Relaxed crystal structures

Tm(OH)2Cl (P21/m), relaxed in optB86b-vdW:
{"group": "P2_1/m", "cell": {"a": 6.158, "b": 3.523, "c": 6.53, "beta": 105.06}, "sites": [["Tm", "2e", 0.2199, 0.25, 0.3926], ["O", "2e", 0.0432, 0.25, 0.6607], ["O", "2e", 0.6047, 0.25, 0.4062], ["H", "2e", 0.133, 0.25, 0.8086], ["H", "2e", 0.6263, 0.25, 0.2626], ["Cl", "2e", 0.7272, 0.25, 0.9261]]}

Tm(OH)3 (P63/m), relaxed in optB86b-vdW:
{"group": "P6_3/m", "cell": {"a": 6.197, "c": 3.456}, "sites": [["Tm", "2c", "1/3", "2/3", 0.25], ["O", "6h", 0.396, 0.0849, 0.25], ["H", "6h", 0.2754, 0.142, 0.25]]}

Tm(OH)3 (R3c), relaxed in optB86b-vdW:
{"group": "R3c", "cell": {"a": 5.742, "c": 15.073}, "sites": [["Tm", "6a", 0, 0, 0], ["O", "18b", 0.3545, -0.0021, 0.2529], ["H", "18b", 0.1995, 0.8984, 0.2924]]}

TmO(OH) (Pmn21), relaxed in optB86b-vdW:
{"group": "Pmn2_1", "cell": {"a": 3.42, "b": 5.405, "c": 4.755}, "sites": [["Tm", "2a", 0, 0.2704, 0], ["O", "2a", 0, 0.6085, 0.2518], ["O", "2a", 0, 0.8853, 0.7874], ["H", "2a", 0, 0.7803, 0.9653]]}

Tm(OH)3 (Pna21), relaxed in optB86b-vdW:
{"group": "Pna2_1", "cell": {"a": 5.761, "b": 5.701, "c": 8.245}, "sites": [["Tm", "4a", 0.4898, 0.0032, 0], ["O", "4a", 0.445, 0.1364, 0.2539], ["O", "4a", 0.3255, 0.6577, 0.0785], ["O", "4a", 0.3583, 0.6456, 0.4328], ["H", "4a", 0.2991, 0.2253, 0.2522], ["H", "4a", 0.3552, 0.6426, 0.1966], ["H", "4a", 0.473, 0.5313, 0.478]]}

Tm(OH)3 (Pc), relaxed in optB86b-vdW:
{"group": "Pc", "cell": {"a": 8.205, "b": 5.698, "c": 5.783, "beta": 90.74}, "sites": [["Tm", "2a", 0, 0.7481, 0.49], ["Tm", "2a", 0.5023, 0.7433, 0.522], ["O", "2a", 0.2554, 0.8806, 0.4449], ["O", "2a", 0.0802, 0.4026, 0.331], ["O", "2a", 0.4334, 0.3905, 0.3725], ["O", "2a", 0.7554, 0.602, 0.5558], ["O", "2a", 0.5801, 0.0823, 0.692], ["O", "2a", 0.9344, 0.0976, 0.6425], ["H", "2a", 0.253, 0.9692, 0.2993], ["H", "2a", 0.1989, 0.387, 0.363], ["H", "2a", 0.4748, 0.2725, 0.4862], ["H", "2a", 0.751, 0.4551, 0.468], ["H", "2a", 0.6984, 0.1044, 0.6662], ["H", "2a", 0.9823, 0.2097, 0.5289]]}

Tm(OH)3 (Cc), relaxed in optB86b-vdW:
{"group": "Cc", "cell": {"a": 9.825, "b": 5.038, "c": 6.488, "beta": 125.84}, "sites": [["Tm", "4a", 0, 0.244, 0], ["O", "4a", 0.0991, 0.0794, 0.7932], ["O", "4a", 0.2501, 0.455, 0.2606], ["O", "4a", 0.4014, 0.07, 0.7098], ["H", "4a", 0.2102, 0.3927, 0.8084], ["H", "4a", 0.2133, 0.0194, 0.9408], ["H", "4a", 0.3498, 0.2269, 0.7301]]}

Tm(OH)3 (Cc), relaxed in optB86b-vdW:
{"group": "Cc", "cell": {"a": 8.754, "b": 5.664, "c": 5.722, "beta": 113.86}, "sites": [["Tm", "4a", 0, 0.2422, 0], ["O", "4a", 0.0951, 0.0985, 0.7174], ["O", "4a", 0.2588, 0.6109, 0.7121], ["O", "4a", 0.4351, 0.1009, 0.8109], ["H", "4a", 0.2164, 0.1044, 0.753], ["H", "4a", 0.2396, 0.4606, 0.7806], ["H", "4a", 0.4909, 0.2106, 0.9583]]}

Tm(OH)3 (Cc), relaxed in optB86b-vdW:
{"group": "Cc", "cell": {"a": 9.024, "b": 5.638, "c": 5.769, "beta": 116.31}, "sites": [["Tm", "4a", 0, 0.2581, 0], ["O", "4a", 0.0808, 0.0873, 0.7221], ["O", "4a", 0.2543, 0.61, 0.7433], ["O", "4a", 0.4233, 0.1156, 0.8047], ["H", "4a", 0.1986, 0.1088, 0.7615], ["H", "4a", 0.2661, 0.4568, 0.6739], ["H", "4a", 0.477, 0.2284, 0.9533]]}

Tm(OH)3 (P1), relaxed in optB86b-vdW:
{"group": "P1", "cell": {"a": 5.254, "b": 5.433, "c": 5.774, "alpha": 112.18, "beta": 113.23, "gamma": 63.85}, "sites": [["Tm", "1a", 0.7419, 0.2581, 0], ["Tm", "1a", 0.2506, 0.7413, 0.49], ["O", "1a", 0.9953, 0.158, 0.7186], ["O", "1a", 0.176, 0.9902, 0.2202], ["O", "1a", 0.6526, 0.8569, 0.7557], ["O", "1a", 0.8634, 0.642, 0.2011], ["O", "1a", 0.2972, 0.537, 0.7922], ["O", "1a", 0.5443, 0.3276, 0.3073], ["H", "1a", 0.0925, 0.2945, 0.7573], ["H", "1a", 0.3276, 0.0699, 0.254], ["H", "1a", 0.8292, 0.7161, 0.7027], ["H", "1a", 0.7689, 0.7464, 0.0635], ["H", "1a", 0.2522, 0.6995, 0.9447], ["H", "1a", 0.7103, 0.252, 0.453]]}

Tm(OH)3 (P1), relaxed in optB86b-vdW:
{"group": "P1", "cell": {"a": 5.18, "b": 5.296, "c": 5.715, "alpha": 110.05, "beta": 110.6, "gamma": 65.63}, "sites": [["Tm", "1a", 0.7578, 0.2422, 0], ["Tm", "1a", 0.2466, 0.7553, 0.5012], ["O", "1a", 0.992, 0.1838, 0.7123], ["O", "1a", 0.1994, 0.9969, 0.2232], ["O", "1a", 0.6503, 0.8645, 0.7368], ["O", "1a", 0.8672, 0.6489, 0.2017], ["O", "1a", 0.3327, 0.5325, 0.8071], ["O", "1a", 0.5347, 0.335, 0.3097], ["H", "1a", 0.0974, 0.3171, 0.7436], ["H", "1a", 0.3231, 0.1154, 0.259], ["H", "1a", 0.7532, 0.7305, 0.8508], ["H", "1a", 0.6869, 0.7855, 0.2502], ["H", "1a", 0.273, 0.6946, 0.9522], ["H", "1a", 0.7019, 0.28, 0.4598]]}
